Relaxed surfaces of Ba6Ti4O15 (P4/nmm)

Miller indices refer to the conventional cell with roughly a = 5.6 Å, c = 22.5 Å. A slab's termination, or an adsorbate's site, needn't be the most stable one. Unless it was free, the lattice is the bulk crystal's, which may come from another functional.

A (001) slab with Ba2Ti4O19 beyond the crystal's formula (Ba44O124Ti32), relaxed in r2SCAN+rVV10:
200
Lattice="5.604 0 0 0 11.2079 0 0 0 62.2256" pbc="T T F"
O 1.401 6.255 7.935
O 4.203 6.094 7.983
O 4.203 8.025 8.083
O 4.203 5.941 9.191
O 1.401 6.091 9.158
O 4.203 8.044 9.314
Ba 4.203 4.247 11.815
Ba 1.401 7.009 11.817
Ba 4.203 9.739 11.848
Ba 1.401 1.367 11.872
O 4.203 1.405 11.854
O 1.401 4.182 11.886
O 1.401 9.809 11.903
O 4.203 6.997 11.963
Ti 4.203 1.38 13.703
Ti 1.401 4.184 13.725
O 2.81 0.013 13.802
O 5.596 0.013 13.802
O 0 2.798 13.801
O 2.802 2.798 13.801
O 0.005 5.59 13.824
O 2.797 5.59 13.824
Ti 4.203 6.975 13.8
O 0.004 8.413 13.831
O 2.798 8.413 13.831
Ti 1.401 9.772 13.779
Ba 1.401 1.372 15.83
Ba 4.203 4.187 15.836
Ba 4.203 9.782 15.849
O 4.203 1.413 15.9
O 1.401 4.191 15.915
Ba 1.401 6.991 15.856
O 4.203 6.998 15.895
O 1.401 9.827 15.879
Ti 4.203 1.342 17.768
Ti 1.401 4.139 17.798
O 2.817 0.035 17.871
O 5.589 0.035 17.871
O 0.006 2.824 17.887
O 2.796 2.824 17.887
O 2.805 5.618 17.878
O 5.601 5.618 17.878
Ti 4.203 6.937 17.869
O 0.01 8.43 17.863
O 2.792 8.43 17.863
Ti 1.401 9.741 17.865
Ba 1.401 1.375 19.858
O 4.203 1.416 19.938
O 1.401 4.201 19.945
Ba 4.203 4.193 19.872
Ba 1.401 6.985 19.884
O 4.203 7.012 19.86
O 1.401 9.827 19.856
Ba 4.203 9.774 19.87
Ti 4.203 1.345 21.795
O 2.815 0.033 21.9
O 5.591 0.033 21.9
O 0.002 2.821 21.923
O 2.8 2.821 21.923
Ti 1.401 4.141 21.864
O 2.811 5.628 21.897
O 5.595 5.628 21.897
Ti 4.203 6.944 21.935
O 0.009 8.434 21.876
O 2.793 8.434 21.876
Ti 1.401 9.745 21.929
Ba 1.401 1.389 23.884
O 1.401 4.21 23.933
Ba 4.203 4.195 23.898
Ba 1.401 6.981 23.908
O 4.203 7.019 23.855
O 1.401 9.816 23.85
Ba 4.203 9.785 23.894
O 4.203 1.402 23.995
O 2.809 0.009 25.943
O 5.597 0.009 25.943
Ti 4.203 1.369 25.857
O 2.815 5.626 25.93
O 5.591 5.626 25.93
O 0 8.412 25.917
O 2.802 8.412 25.917
O 2.805 2.804 25.953
O 5.601 2.804 25.953
Ti 1.401 4.171 25.957
Ti 4.203 6.978 26.013
Ti 1.401 9.773 26.004
Ba 1.401 1.398 27.821
Ba 4.203 4.158 27.823
Ba 1.401 6.982 27.839
Ba 4.203 9.831 27.838
O 1.401 4.224 27.887
O 4.203 7.018 27.922
O 1.401 9.792 27.859
O 4.203 1.391 28.125
O 1.401 1.457 30.369
O 4.203 4.246 30.371
O 1.401 6.944 30.39
O 4.203 9.762 30.392
Ba 4.203 1.384 30.757
Ba 4.203 7.014 31.024
Ba 1.401 4.194 31.201
Ba 1.401 9.824 31.469
O 1.401 1.446 31.834
O 4.203 4.264 31.835
O 1.401 6.962 31.855
O 4.203 9.75 31.856
O 1.401 9.817 34.101
O 1.401 4.19 34.303
O 4.203 6.984 34.338
Ba 1.401 1.377 34.387
O 4.203 1.416 34.366
Ba 4.203 4.225 34.387
Ba 1.401 7.05 34.403
Ba 4.203 9.81 34.405
Ti 4.203 1.435 36.221
Ti 1.401 4.23 36.212
O 0 2.795 36.309
O 2.802 2.795 36.309
O 0.013 5.582 36.296
O 2.789 5.582 36.296
Ti 4.203 7.037 36.269
O 0.003 8.404 36.273
O 2.799 8.404 36.273
O 0.007 11.198 36.283
O 2.795 11.198 36.283
Ti 1.401 9.839 36.369
O 1.401 9.806 38.231
Ba 1.401 1.423 38.331
Ba 4.203 4.227 38.318
Ba 1.401 7.013 38.328
O 4.203 6.998 38.293
Ba 4.203 9.819 38.342
O 4.203 1.392 38.375
O 1.401 4.189 38.371
Ti 4.203 1.463 40.296
O 2.811 2.774 40.349
O 5.595 2.774 40.349
Ti 1.401 4.264 40.291
O 0.009 5.58 40.328
O 2.793 5.58 40.328
O 2.804 8.387 40.302
O 5.602 8.387 40.302
O 0.013 11.175 40.325
O 2.789 11.175 40.325
Ti 4.203 7.067 40.362
Ti 1.401 9.863 40.431
Ba 4.203 4.223 42.341
O 4.203 7.007 42.281
O 1.401 9.792 42.287
Ba 1.401 1.434 42.355
O 4.203 1.381 42.37
O 1.401 4.196 42.366
Ba 1.401 7.015 42.353
Ba 4.203 9.833 42.368
O 0.003 5.59 44.347
O 2.799 5.59 44.347
O 2.808 8.384 44.339
O 5.598 8.384 44.339
Ti 4.203 1.467 44.361
O 2.812 2.778 44.363
O 5.594 2.778 44.363
Ti 1.401 4.271 44.357
Ti 4.203 7.068 44.428
O 0.015 11.173 44.355
O 2.787 11.173 44.355
Ti 1.401 9.866 44.458
O 4.203 1.381 46.347
O 1.401 4.21 46.331
O 4.203 7.017 46.31
O 1.401 9.794 46.326
Ba 1.401 1.426 46.377
Ba 4.203 4.217 46.369
Ba 1.401 7.021 46.389
Ba 4.203 9.836 46.396
Ti 4.203 1.436 48.446
O 2.806 2.795 48.394
O 5.6 2.795 48.394
Ti 1.401 4.233 48.426
O 2.807 5.618 48.401
O 5.599 5.618 48.401
O 0 8.409 48.424
O 2.802 8.409 48.424
O 0.008 11.195 48.424
O 2.794 11.195 48.424
Ti 4.203 7.024 48.501
Ti 1.401 9.828 48.523
O 4.203 1.399 50.322
O 1.401 4.211 50.262
O 4.203 7.026 50.34
Ba 1.401 1.469 50.377
Ba 4.203 4.199 50.408
Ba 1.401 6.961 50.411
O 1.401 9.803 50.372
Ba 4.203 9.84 50.354
O 1.401 3.164 52.911
O 1.401 5.267 53.034
O 4.203 5.117 53.068
O 1.401 3.183 54.142
O 1.401 5.114 54.243
O 4.203 4.953 54.291

A (001) slab with Ba2Ti4O19 beyond the crystal's formula (Ba44O124Ti32), relaxed in r2SCAN+rVV10:
200
Lattice="5.604 0 0 0 11.2079 0 0 0 62.2256" pbc="T T F"
O 1.401 6.506 7.912
O 4.203 6.039 7.979
O 4.203 7.974 8.057
O 1.401 6.414 9.142
O 4.203 5.908 9.192
O 4.203 8.005 9.284
Ba 4.203 4.249 11.836
Ba 1.401 7.009 11.839
Ba 1.401 1.378 11.891
O 4.203 1.402 11.873
O 1.401 4.183 11.906
Ba 4.203 9.745 11.862
O 1.401 9.81 11.919
O 4.203 7 11.977
Ti 4.203 1.389 13.724
Ti 1.401 4.194 13.748
O 2.808 0.008 13.82
O 5.598 0.008 13.82
O 0 2.794 13.819
O 2.802 2.794 13.819
O 0.004 5.588 13.842
O 2.798 5.588 13.842
Ti 4.203 6.987 13.81
O 0.003 8.411 13.848
O 2.799 8.411 13.848
Ti 1.401 9.783 13.789
Ba 1.401 1.377 15.852
O 4.203 1.411 15.914
O 1.401 4.194 15.928
Ba 4.203 4.187 15.857
Ba 1.401 6.991 15.875
O 4.203 7.001 15.916
O 1.401 9.825 15.901
Ba 4.203 9.786 15.867
Ti 4.203 1.342 17.788
Ti 1.401 4.138 17.821
O 2.816 0.035 17.887
O 5.59 0.035 17.887
O 0.006 2.825 17.899
O 2.796 2.825 17.899
O 2.807 5.622 17.893
O 5.598 5.622 17.893
Ti 4.203 6.937 17.873
O 0.01 8.432 17.882
O 2.792 8.432 17.882
Ti 1.401 9.743 17.869
Ba 1.401 1.377 19.871
O 4.203 1.416 19.946
O 1.401 4.205 19.947
Ba 4.203 4.192 19.884
Ba 1.401 6.985 19.894
O 4.203 7.014 19.886
O 1.401 9.828 19.881
Ba 4.203 9.777 19.881
Ti 4.203 1.344 21.809
O 2.816 0.035 21.91
O 5.59 0.035 21.91
O 0.003 2.823 21.928
O 2.799 2.823 21.928
Ti 1.401 4.14 21.88
O 2.812 5.63 21.906
O 5.594 5.63 21.906
Ti 4.203 6.943 21.93
O 0.009 8.435 21.89
O 2.792 8.435 21.89
Ti 1.401 9.746 21.928
Ba 1.401 1.39 23.887
O 1.401 4.211 23.929
Ba 4.203 4.197 23.899
Ba 1.401 6.985 23.907
O 4.203 7.018 23.872
O 1.401 9.818 23.865
Ba 4.203 9.787 23.895
O 4.203 1.406 23.997
O 2.809 0.01 25.946
O 5.597 0.01 25.946
Ti 4.203 1.375 25.864
O 2.813 5.623 25.932
O 5.593 5.623 25.932
O 0 8.411 25.921
O 2.802 8.411 25.921
O 2.804 2.804 25.955
O 5.602 2.804 25.955
Ti 1.401 4.178 25.967
Ti 4.203 6.984 26.005
Ti 1.401 9.779 26
Ba 1.401 1.398 27.823
Ba 4.203 4.165 27.825
Ba 1.401 6.989 27.838
Ba 4.203 9.83 27.837
O 1.401 4.223 27.888
O 4.203 7.017 27.926
O 1.401 9.795 27.861
O 4.203 1.394 28.117
O 1.401 1.456 30.371
O 4.203 4.242 30.373
O 1.401 6.945 30.389
O 4.203 9.766 30.39
Ba 4.203 1.386 30.761
Ba 4.203 7.014 31.002
Ba 1.401 4.194 31.224
Ba 1.401 9.822 31.465
O 1.401 1.442 31.835
O 4.203 4.263 31.837
O 1.401 6.966 31.853
O 4.203 9.752 31.855
O 1.401 9.814 34.109
O 1.401 4.191 34.3
O 4.203 6.985 34.338
Ba 1.401 1.378 34.388
O 4.203 1.413 34.365
Ba 4.203 4.218 34.388
Ba 1.401 7.043 34.401
Ba 4.203 9.81 34.403
Ti 4.203 1.429 36.226
Ti 1.401 4.224 36.221
O 0 2.797 36.304
O 2.802 2.797 36.304
O 0.011 5.585 36.293
O 2.791 5.585 36.293
Ti 4.203 7.03 36.259
O 0.002 8.404 36.271
O 2.8 8.404 36.271
O 0.007 11.198 36.28
O 2.795 11.198 36.28
Ti 1.401 9.833 36.362
O 1.401 9.802 38.229
Ba 1.401 1.421 38.331
Ba 4.203 4.223 38.319
Ba 1.401 7.011 38.326
O 4.203 6.997 38.297
Ba 4.203 9.818 38.339
O 4.203 1.39 38.36
O 1.401 4.19 38.353
Ti 4.203 1.462 40.297
O 2.811 2.773 40.336
O 5.594 2.773 40.336
Ti 1.401 4.265 40.295
O 0.01 5.578 40.32
O 2.792 5.578 40.32
Ti 4.203 7.068 40.346
O 2.805 8.385 40.297
O 5.601 8.385 40.297
O 0.014 11.173 40.315
O 2.788 11.173 40.315
Ti 1.401 9.864 40.417
Ba 1.401 1.431 42.344
O 4.203 1.38 42.345
O 1.401 4.194 42.34
Ba 4.203 4.223 42.331
Ba 1.401 7.015 42.342
O 4.203 7.003 42.279
O 1.401 9.792 42.28
Ba 4.203 9.831 42.355
O 2.812 2.776 44.344
O 5.594 2.776 44.344
O 0.006 5.586 44.332
O 2.796 5.586 44.332
O 2.808 8.383 44.327
O 5.598 8.383 44.327
O 0.014 11.173 44.339
O 2.788 11.173 44.339
Ti 4.203 1.465 44.356
Ti 1.401 4.271 44.353
Ti 4.203 7.07 44.405
Ti 1.401 9.866 44.437
O 4.203 1.383 46.325
O 1.401 4.207 46.31
O 4.203 7.014 46.298
O 1.401 9.797 46.311
Ba 1.401 1.422 46.359
Ba 4.203 4.217 46.351
Ba 1.401 7.021 46.368
Ba 4.203 9.831 46.374
Ti 4.203 1.425 48.436
O 2.805 2.797 48.377
O 5.601 2.797 48.377
Ti 1.401 4.221 48.416
O 2.806 5.62 48.383
O 5.6 5.62 48.383
O 0 8.413 48.406
O 2.802 8.413 48.406
O 0.006 11.2 48.406
O 2.796 11.2 48.406
Ti 4.203 7.014 48.477
Ti 1.401 9.819 48.501
O 1.401 4.208 50.249
O 4.203 1.398 50.307
O 4.203 7.025 50.319
Ba 4.203 9.83 50.334
Ba 1.401 1.463 50.364
Ba 4.203 4.199 50.387
Ba 1.401 6.958 50.39
O 1.401 9.806 50.352
O 1.401 3.203 52.941
O 1.401 5.3 53.034
O 4.203 4.794 53.084
O 1.401 3.234 54.168
O 1.401 5.169 54.246
O 4.203 4.702 54.314

A (001) slab with Ba2Ti4O19 beyond the crystal's formula (Ba44O124Ti32, net moment 7.1 μB), relaxed in r2SCAN+rVV10:
200
Lattice="5.604 0 0 0 11.2079 0 0 0 62.2256" pbc="T T F"
O 1.401 6.406 7.765
O 4.203 8.114 7.922
O 4.203 5.589 7.997
O 1.401 6.772 8.925
O 4.203 8.18 9.135
O 4.203 5.614 9.228
Ba 1.401 1.361 11.897
O 4.203 1.403 11.876
O 1.401 4.188 11.897
Ba 4.203 4.226 11.859
Ba 1.401 6.997 11.869
Ba 4.203 9.749 11.895
O 1.401 9.807 11.915
O 4.203 7.007 11.956
Ti 4.203 1.371 13.733
Ti 1.401 4.173 13.749
O 2.812 0.011 13.818
O 5.594 0.011 13.818
O 0.003 2.798 13.818
O 2.799 2.798 13.818
O 0.004 5.592 13.832
O 2.798 5.592 13.832
Ti 4.203 6.968 13.817
O 0.005 8.409 13.84
O 2.797 8.409 13.84
Ti 1.401 9.764 13.808
Ba 1.401 1.368 15.853
O 4.203 1.412 15.904
O 1.401 4.191 15.917
Ba 4.203 4.186 15.859
Ba 1.401 6.986 15.878
O 4.203 6.996 15.887
O 1.401 9.823 15.873
Ba 4.203 9.775 15.871
Ti 4.203 1.335 17.783
Ti 1.401 4.132 17.814
O 2.818 0.033 17.876
O 5.588 0.033 17.876
O 0.007 2.823 17.893
O 2.795 2.823 17.893
O 2.807 5.618 17.883
O 5.599 5.618 17.883
Ti 4.203 6.93 17.887
O 0.011 8.429 17.867
O 2.791 8.429 17.867
Ti 1.401 9.734 17.885
Ba 1.401 1.372 19.865
O 4.203 1.413 19.938
O 1.401 4.201 19.942
Ba 4.203 4.188 19.88
Ba 1.401 6.979 19.893
O 4.203 7.011 19.858
O 1.401 9.824 19.854
Ba 4.203 9.771 19.878
Ti 4.203 1.337 21.799
O 2.816 0.032 21.903
O 5.59 0.032 21.903
O 0.004 2.821 21.925
O 2.798 2.821 21.925
Ti 1.401 4.133 21.869
O 2.812 5.629 21.9
O 5.594 5.629 21.9
Ti 4.203 6.937 21.943
O 0.01 8.434 21.879
O 2.792 8.434 21.879
Ti 1.401 9.738 21.939
Ba 1.401 1.388 23.881
O 1.401 4.208 23.933
Ba 4.203 4.192 23.895
Ba 1.401 6.978 23.906
O 4.203 7.017 23.859
O 1.401 9.813 23.856
Ba 4.203 9.784 23.893
O 4.203 1.399 23.995
O 2.808 0.003 25.944
O 5.598 0.003 25.944
Ti 4.203 1.376 25.858
O 2.814 5.62 25.931
O 5.592 5.62 25.931
O 2.803 8.406 25.919
O 5.603 8.406 25.919
O 2.806 2.798 25.953
O 5.6 2.798 25.953
Ti 1.401 4.179 25.958
Ti 4.203 6.984 26.015
Ti 1.401 9.78 26.006
Ba 1.401 1.4 27.821
Ba 4.203 4.159 27.822
Ba 1.401 6.983 27.839
Ba 4.203 9.832 27.838
O 1.401 4.22 27.886
O 4.203 7.015 27.925
O 1.401 9.789 27.861
O 4.203 1.389 28.123
O 1.401 1.458 30.37
O 4.203 4.245 30.371
O 1.401 6.943 30.39
O 4.203 9.763 30.391
Ba 4.203 1.384 30.757
Ba 4.203 7.014 31.014
Ba 1.401 4.194 31.212
Ba 1.401 9.823 31.468
O 1.401 1.445 31.834
O 4.203 4.265 31.836
O 1.401 6.963 31.854
O 4.203 9.75 31.856
O 1.401 9.819 34.103
O 1.401 4.193 34.3
O 4.203 6.988 34.339
Ba 1.401 1.376 34.387
O 4.203 1.419 34.364
Ba 4.203 4.225 34.387
Ba 1.401 7.049 34.403
Ba 4.203 9.808 34.405
Ti 4.203 1.428 36.22
Ti 1.401 4.223 36.211
O 0.001 2.802 36.306
O 2.801 2.802 36.306
O 0.012 5.588 36.295
O 2.79 5.588 36.295
Ti 4.203 7.029 36.268
O 0.004 8.41 36.273
O 2.798 8.41 36.273
O 0.006 11.205 36.281
O 2.796 11.205 36.281
Ti 1.401 9.832 36.368
O 1.401 9.809 38.23
Ba 1.401 1.424 38.333
Ba 4.203 4.23 38.32
Ba 1.401 7.016 38.331
O 4.203 7 38.293
Ba 4.203 9.82 38.344
O 4.203 1.395 38.37
O 1.401 4.191 38.366
Ti 4.203 1.469 40.287
O 2.812 2.774 40.346
O 5.594 2.774 40.346
Ti 1.401 4.271 40.282
O 0.01 5.579 40.326
O 2.792 5.579 40.326
O 2.806 8.387 40.301
O 5.6 8.387 40.301
O 0.014 11.176 40.323
O 2.788 11.176 40.323
Ti 4.203 7.075 40.356
Ti 1.401 9.871 40.426
Ba 1.401 1.437 42.347
Ba 4.203 4.229 42.333
Ba 1.401 7.02 42.346
O 4.203 7.007 42.284
O 1.401 9.795 42.288
O 4.203 1.384 42.371
O 1.401 4.197 42.368
Ba 4.203 9.836 42.361
Ti 4.203 1.474 44.341
Ti 1.401 4.278 44.339
O 0.005 5.59 44.342
O 2.797 5.59 44.342
O 2.809 8.385 44.333
O 5.597 8.385 44.333
O 0.016 11.175 44.35
O 2.786 11.175 44.35
O 2.813 2.779 44.359
O 5.593 2.779 44.359
Ti 4.203 7.076 44.412
Ti 1.401 9.873 44.443
O 1.401 4.212 46.338
Ba 4.203 4.222 46.347
O 4.203 7.017 46.309
O 1.401 9.796 46.321
Ba 1.401 1.433 46.354
O 4.203 1.385 46.352
Ba 1.401 7.022 46.367
Ba 4.203 9.84 46.373
Ti 4.203 1.444 48.418
O 2.807 2.799 48.386
O 5.599 2.799 48.386
Ti 1.401 4.24 48.409
O 2.806 5.616 48.394
O 5.6 5.616 48.394
O 2.805 8.409 48.408
O 5.601 8.409 48.408
O 0.01 11.197 48.408
O 2.792 11.197 48.408
Ti 4.203 7.035 48.477
Ti 1.401 9.837 48.492
O 4.203 1.401 50.311
Ba 1.401 1.459 50.331
O 1.401 4.2 50.27
O 4.203 7.02 50.329
O 1.401 9.805 50.35
Ba 4.203 9.847 50.329
Ba 4.203 4.211 50.357
Ba 1.401 6.982 50.366
O 1.401 5.594 52.997
O 1.401 3.028 53.091
O 4.203 4.436 53.3
O 1.401 5.619 54.229
O 1.401 3.094 54.303
O 4.203 4.802 54.461

A (001) slab with Ba8O10 beyond the crystal's formula (Ba44O100Ti24), relaxed in r2SCAN+rVV10:
168
Lattice="7.9252 0 0 0 7.9252 0 0 0 56.7218" pbc="T T F"
O 1.971 0 9.908
O 5.934 0 9.898
Ba 0.027 2.018 9.935
Ba 3.915 2.019 9.936
O 1.969 3.963 9.915
O 5.93 3.963 9.928
Ba 0.027 5.907 9.935
Ba 3.915 5.906 9.936
Ti 5.932 0 11.735
Ti 1.969 0 11.882
O 3.977 0 11.855
O 7.892 0 11.855
O 1.969 1.988 11.857
O 5.933 1.958 11.866
Ti 1.974 3.963 11.927
O 3.945 3.963 11.868
Ti 5.937 3.963 11.894
O 7.916 3.963 11.868
O 1.969 5.937 11.857
O 5.933 5.967 11.866
O 1.972 0 13.795
Ba 3.972 1.954 13.815
Ba 7.895 1.954 13.816
O 5.931 3.963 13.833
Ba 3.972 5.972 13.815
Ba 7.895 5.971 13.816
O 1.969 3.963 13.894
O 5.934 0 14.17
O 3.958 2.035 16.355
O 7.909 2.037 16.355
O 3.958 5.89 16.355
O 7.909 5.888 16.355
Ba 5.935 0 16.759
Ba 1.972 3.963 16.918
Ba 5.936 3.963 17.211
Ba 1.974 0 17.432
O 3.957 2.039 17.82
O 7.918 2.041 17.82
O 3.957 5.886 17.82
O 7.918 5.884 17.82
O 1.98 0 19.994
O 1.983 3.963 20.327
O 5.943 3.963 20.291
O 5.945 0 20.372
Ba 0.005 1.932 20.376
Ba 3.944 1.932 20.375
Ba 0.005 5.994 20.376
Ba 3.944 5.993 20.375
Ti 1.96 3.963 22.174
Ti 5.923 3.963 22.17
O 0.025 0 22.271
O 3.947 0 22.271
Ti 5.932 0 22.279
O 1.984 1.975 22.264
O 5.947 1.998 22.299
O 0.01 3.963 22.291
O 3.972 3.963 22.291
O 5.947 5.927 22.299
O 1.984 5.95 22.264
Ti 1.971 0 22.407
O 1.986 0 24.233
O 5.949 0 24.296
Ba 3.97 1.981 24.336
Ba 7.898 1.979 24.338
Ba 3.97 5.944 24.336
Ba 7.898 5.946 24.338
O 1.987 3.963 24.374
O 5.949 3.963 24.392
Ti 1.941 3.963 26.238
O 0.039 0 26.308
O 3.983 0 26.308
O 2.001 1.98 26.333
O 5.961 1.986 26.344
Ti 5.9 3.963 26.271
O 2.001 5.945 26.333
O 5.961 5.94 26.344
Ti 5.9 0 26.379
O 0.034 3.963 26.368
O 3.989 3.963 26.369
Ti 1.942 0 26.454
O 1.981 0 28.3
O 5.944 0 28.292
Ba 3.977 1.981 28.362
Ba 7.911 1.982 28.36
O 1.982 3.963 28.422
O 5.944 3.963 28.43
Ba 3.977 5.944 28.362
Ba 7.911 5.943 28.36
Ti 2.02 3.963 30.268
Ti 5.988 3.963 30.343
O 3.928 0 30.354
O 7.899 0 30.353
O 1.962 1.982 30.389
O 5.927 1.977 30.377
O 3.924 3.963 30.413
O 7.905 3.963 30.414
O 1.962 5.943 30.389
O 5.927 5.948 30.377
Ti 2.022 0 30.484
Ti 5.987 0 30.451
O 1.975 0 32.348
O 5.939 0 32.33
Ba 3.99 1.983 32.383
Ba 7.918 1.982 32.386
O 5.938 3.963 32.426
Ba 3.99 5.942 32.383
Ba 7.918 5.944 32.386
O 1.976 3.963 32.488
Ti 1.991 3.963 34.315
O 3.953 0 34.431
O 7.916 0 34.431
O 5.941 1.964 34.423
Ti 5.956 3.963 34.443
O 5.941 5.961 34.423
Ti 2.002 0 34.548
O 1.978 1.987 34.458
O 0.016 3.963 34.451
O 3.938 3.963 34.451
O 1.978 5.938 34.458
Ti 5.964 0 34.552
Ba 0.018 2.031 36.347
Ba 3.958 2.031 36.346
O 5.943 3.963 36.35
Ba 0.018 5.894 36.347
Ba 3.958 5.894 36.346
O 1.98 0 36.395
O 5.944 0 36.43
O 1.983 3.963 36.728
O 0.005 1.924 38.902
O 3.97 1.922 38.902
O 0.005 6.002 38.902
O 3.97 6.004 38.902
Ba 1.988 3.963 39.29
Ba 5.952 0 39.511
Ba 1.99 0 39.803
Ba 5.953 3.963 39.963
O 0.004 1.927 40.367
O 3.978 1.926 40.367
O 0.004 5.998 40.367
O 3.978 6 40.367
O 5.954 3.963 42.552
O 1.994 0 42.828
O 5.957 0 42.889
Ba 3.992 2.008 42.906
Ba 7.916 2.009 42.907
O 1.991 3.963 42.927
Ba 3.992 5.917 42.906
Ba 7.916 5.916 42.907
Ti 1.989 0 44.795
Ti 5.951 0 44.828
Ti 1.994 3.963 44.84
O 0.018 0 44.854
O 3.972 0 44.854
O 1.993 1.975 44.865
O 5.955 2.004 44.855
O 3.996 3.963 44.866
O 7.911 3.963 44.866
O 5.955 5.921 44.855
O 1.993 5.95 44.865
Ti 5.956 3.963 44.986
O 1.994 0 46.807
O 5.958 0 46.793
Ba 0.048 1.944 46.786
Ba 3.935 1.944 46.786
O 1.992 3.963 46.814
O 5.954 3.963 46.824
Ba 0.048 5.981 46.786
Ba 3.935 5.981 46.786

A (001) slab with Ba6O10 beyond the crystal's formula (Ba18O40Ti8), relaxed in r2SCAN+rVV10:
66
Lattice="5.604 0 0 0 5.604 0 0 0 48.6308" pbc="T T F"
O 1.33 1.33 9.071
Ba 4.163 1.324 9.906
Ba 1.324 4.163 9.906
O 4.242 4.242 10.272
O 1.317 1.317 10.566
O 4.086 1.392 12.36
O 1.392 4.086 12.36
Ba 4.193 4.193 12.9
Ba 1.405 1.405 13.34
O 4.201 1.401 13.817
O 1.401 4.201 13.817
O 1.403 1.403 16.217
O 4.206 4.206 16.307
Ba 4.201 1.4 16.375
Ba 1.4 4.201 16.375
Ti 4.196 4.196 18.173
O 0.003 0.003 18.26
O 2.812 0.002 18.26
Ti 1.393 1.393 18.288
O 0.002 2.812 18.26
O 2.814 2.814 18.26
O 1.4 1.4 20.224
Ba 4.207 1.407 20.302
Ba 1.407 4.207 20.302
O 4.201 4.201 20.339
Ti 4.235 4.235 22.217
O 2.78 2.78 22.299
O 5.589 2.788 22.299
O 2.788 5.589 22.299
O 5.58 5.58 22.3
Ti 1.434 1.434 22.374
O 1.401 1.401 24.261
Ba 4.205 1.399 24.315
Ba 1.399 4.205 24.315
O 4.203 4.203 24.37
O 0.024 0.024 26.331
O 2.816 0.015 26.332
O 0.015 2.816 26.332
O 2.824 2.824 26.332
Ti 4.17 4.17 26.257
Ti 1.369 1.369 26.414
O 1.403 1.403 28.292
Ba 4.197 1.397 28.328
Ba 1.397 4.197 28.328
O 4.204 4.204 28.407
Ti 4.211 4.211 30.343
O 2.79 2.79 30.371
O 5.602 2.792 30.371
O 2.792 5.602 30.371
O 5.601 5.601 30.37
Ti 1.408 1.408 30.458
O 1.398 1.398 32.324
Ba 4.204 1.403 32.256
Ba 1.403 4.204 32.256
O 4.201 4.201 32.414
O 4.203 1.403 34.814
O 1.403 4.203 34.814
Ba 4.199 4.199 35.291
Ba 1.411 1.411 35.731
O 4.212 1.518 36.271
O 1.518 4.212 36.271
O 4.287 4.287 38.065
O 1.362 1.362 38.359
Ba 4.28 1.441 38.725
Ba 1.441 4.28 38.725
O 4.274 4.274 39.56
